Relaxed structures: Pd(111) on WO3(010) (monoclinic tungsten trioxide structure)

The metal film is strained to fit the substrate, and the learned potential PET-MAD placed it. DFT then relaxed the substrate's upper half and the film's two nearest planes, with the rest of the film rigid.

The substrate's slab alone (96 O and 32 W atoms), relaxed in r2SCAN+rVV10:
128
Lattice="-4.9554 5.3286 0 -10.8923 -10.6573 0 0 0 35.3667" pbc="T T F"
O -13.332 -5.062 5.506
O -10.078 -2.541 5.5
O -7.886 0.267 5.506
O -4.631 2.788 5.5
O -11.839 -6.628 7.172
O -6.818 -6.534 7.168
W -13.053 -5.098 7.167
W -10.271 -2.454 7.171
O -6.393 -1.299 7.172
O -1.372 -1.205 7.168
W -7.607 0.231 7.167
W -4.825 2.874 7.171
O -11.715 -3.875 7.33
O -6.269 1.454 7.33
O -12.058 -9.302 7.449
O -6.612 -3.973 7.449
O -14.489 -6.492 7.599
O -9.122 -3.933 7.634
O -9.043 -1.163 7.599
O -3.675 1.396 7.634
O -9.434 -9.123 7.674
O -3.988 -3.794 7.674
W -10.907 -8.024 7.947
W -5.461 -2.696 7.947
O -9.386 -6.577 7.955
W -8.034 -5.403 7.977
O -3.939 -1.248 7.955
W -2.587 -0.074 7.977
O -12.796 -5.304 9.489
O -10.701 -2.441 9.48
O -7.35 0.025 9.489
O -5.255 2.887 9.48
O -11.216 -7.94 9.642
O -7.598 -5.347 9.649
O -5.769 -2.612 9.642
O -2.152 -0.018 9.649
O -9.368 -9.124 11.185
W -13.015 -5.136 11.204
O -9.081 -3.785 11.218
O -3.922 -3.795 11.185
W -10.371 -2.43 11.188
W -7.569 0.192 11.204
O -3.635 1.543 11.218
W -4.925 2.899 11.188
O -9.55 -6.483 11.272
O -14.661 -6.399 11.279
O -4.104 -1.154 11.272
O -9.214 -1.071 11.279
O -11.668 -4.022 11.624
O -6.222 1.307 11.624
W -8.206 -5.394 11.748
W -2.759 -0.066 11.748
O -11.989 -9.434 11.836
W -10.837 -8.072 11.793
O -12.137 -6.699 11.801
O -6.543 -4.106 11.836
W -5.391 -2.744 11.793
O -11.85 -1.425 11.801
O -6.691 -1.37 11.801
O -6.404 3.903 11.801
O -10.335 -7.936 13.429
O -8.443 -5.219 13.435
O -4.888 -2.607 13.429
O -2.996 0.11 13.435
O -13.643 -5.219 13.567
O -10.089 -2.607 13.574
O -8.197 0.11 13.567
O -4.643 2.721 13.574
O -12.095 -6.754 15.2
O -6.937 -6.699 15.201
O -11.743 -4.106 15.168
W -10.592 -2.744 15.209
O -6.649 -1.425 15.2
O -1.491 -1.371 15.201
O -6.297 1.222 15.168
W -5.146 2.585 15.209
W -13.407 -5.395 15.254
W -7.961 -0.066 15.254
O -11.914 -9.351 15.377
O -6.468 -4.022 15.377
O -14.751 -6.483 15.731
O -9.46 -6.4 15.726
O -9.305 -1.154 15.731
O -4.014 -1.071 15.726
O -9.326 -9.114 15.785
W -10.617 -7.759 15.814
W -7.814 -5.136 15.799
O -9.123 -3.795 15.818
O -3.88 -3.786 15.785
W -5.171 -2.43 15.814
W -2.367 0.192 15.799
O -3.677 1.533 15.818
O -12.799 -5.348 17.354
O -10.972 -2.613 17.361
O -7.353 -0.02 17.354
O -5.526 2.716 17.361
O -10.95 -7.772 17.522
O -7.593 -5.303 17.512
O -5.504 -2.443 17.522
O -2.147 0.025 17.512
O -14.585 -6.581 19.048
W -13.236 -5.405 19.026
O -9.139 -1.252 19.048
W -7.789 -0.076 19.026
W -10.663 -2.698 19.055
W -5.216 2.631 19.055
O -9.191 -3.799 19.326
O -3.745 1.53 19.326
O -9.288 -6.496 19.398
O -14.326 -3.937 19.367
O -3.841 -1.168 19.398
O -8.88 1.392 19.367
O -11.816 -3.973 19.555
O -6.37 1.356 19.555
O -11.963 -9.204 19.678
O -6.517 -3.875 19.678
W -10.518 -7.784 19.832
O -12.018 -6.533 19.836
W -7.854 -5.1 19.835
W -5.072 -2.455 19.832
O -11.593 -1.299 19.831
O -6.572 -1.205 19.836
W -2.408 0.228 19.835
O -6.147 4.029 19.831
O -10.318 -7.869 21.502
O -8.141 -5.068 21.495
O -4.871 -2.541 21.502
O -2.695 0.261 21.495

The strained film alone (68 Pd atoms), relaxed in r2SCAN+rVV10:
68
Lattice="-4.9554 5.3286 0 -10.8923 -10.6573 0 0 0 35.3667" pbc="T T F"
Pd -8.188 -7.783 23.659
Pd -10.927 -7.469 23.659
Pd -13.666 -7.156 23.659
Pd -6.557 -5.588 23.659
Pd -9.296 -5.275 23.659
Pd -12.035 -4.962 23.659
Pd -14.774 -4.648 23.659
Pd -4.926 -3.394 23.659
Pd -7.665 -3.081 23.659
Pd -10.404 -2.767 23.659
Pd -3.296 -1.2 23.659
Pd -6.035 -0.887 23.659
Pd -8.774 -0.573 23.659
Pd -1.665 0.994 23.659
Pd -4.404 1.308 23.659
Pd -7.143 1.621 23.659
Pd -5.512 3.815 23.659
Pd -11.102 -9.043 25.935
Pd -9.472 -6.849 25.935
Pd -12.21 -6.536 25.935
Pd -14.949 -6.222 25.935
Pd -5.102 -4.969 25.935
Pd -7.841 -4.655 25.935
Pd -10.58 -4.342 25.935
Pd -13.319 -4.028 25.935
Pd -3.471 -2.774 25.935
Pd -6.21 -2.461 25.935
Pd -8.949 -2.147 25.935
Pd -11.688 -1.834 25.935
Pd -1.841 -0.58 25.935
Pd -4.58 -0.267 25.935
Pd -7.318 0.047 25.935
Pd -2.949 1.927 25.935
Pd -5.688 2.241 25.935
Pd -9.645 -8.421 28.179
Pd -12.384 -8.107 28.179
Pd -8.014 -6.227 28.179
Pd -10.753 -5.913 28.179
Pd -13.492 -5.6 28.179
Pd -6.383 -4.033 28.179
Pd -9.122 -3.719 28.179
Pd -11.861 -3.406 28.179
Pd -4.753 -1.839 28.179
Pd -7.492 -1.525 28.179
Pd -10.23 -1.212 28.179
Pd -0.383 0.042 28.179
Pd -3.122 0.356 28.179
Pd -5.861 0.669 28.179
Pd -8.6 0.983 28.179
Pd -4.23 2.863 28.179
Pd -6.969 3.177 28.179
Pd -8.188 -7.794 30.426
Pd -10.927 -7.481 30.426
Pd -13.666 -7.167 30.426
Pd -6.558 -5.6 30.426
Pd -9.296 -5.287 30.426
Pd -12.035 -4.973 30.426
Pd -14.774 -4.66 30.426
Pd -4.927 -3.406 30.426
Pd -7.666 -3.092 30.426
Pd -10.405 -2.779 30.426
Pd -3.296 -1.212 30.426
Pd -6.035 -0.898 30.426
Pd -8.774 -0.585 30.426
Pd -1.665 0.982 30.426
Pd -4.404 1.296 30.426
Pd -7.143 1.609 30.426
Pd -5.513 3.803 30.426
